Relaxed crystal structures

Au4Al (I4/m), relaxed in r2SCAN:
{"group": "I4/m", "cell": {"a": 6.442, "c": 4.067}, "sites": [["Al", "2a", 0, 0, 0], ["Au", "8h", 0.204, 0.3937, 0]]}

Co4Zn (I4/m), relaxed in r2SCAN:
{"group": "I4/m", "cell": {"a": 5.626, "c": 3.556}, "sites": [["Co", "8h", 0.1973, 0.4052, 0], ["Zn", "2a", 0, 0, 0]]}

Co4Ir (I4/m), relaxed in r2SCAN:
{"group": "I4/m", "cell": {"a": 5.715, "c": 3.609}, "sites": [["Co", "8h", 0.1955, 0.4015, 0], ["Ir", "2a", 0, 0, 0]]}

Co4Cd (I4/m), relaxed in r2SCAN:
{"group": "I4/m", "cell": {"a": 6.669, "c": 2.856}, "sites": [["Co", "8h", 0.1743, 0.3844, 0], ["Cd", "2a", 0, 0, 0]]}

Co4Zn (I4/m), relaxed in r2SCAN:
{"group": "I4/m", "cell": {"a": 6.331, "c": 2.843}, "sites": [["Co", "8h", 0.1901, 0.3925, 0], ["Zn", "2a", 0, 0, 0]]}
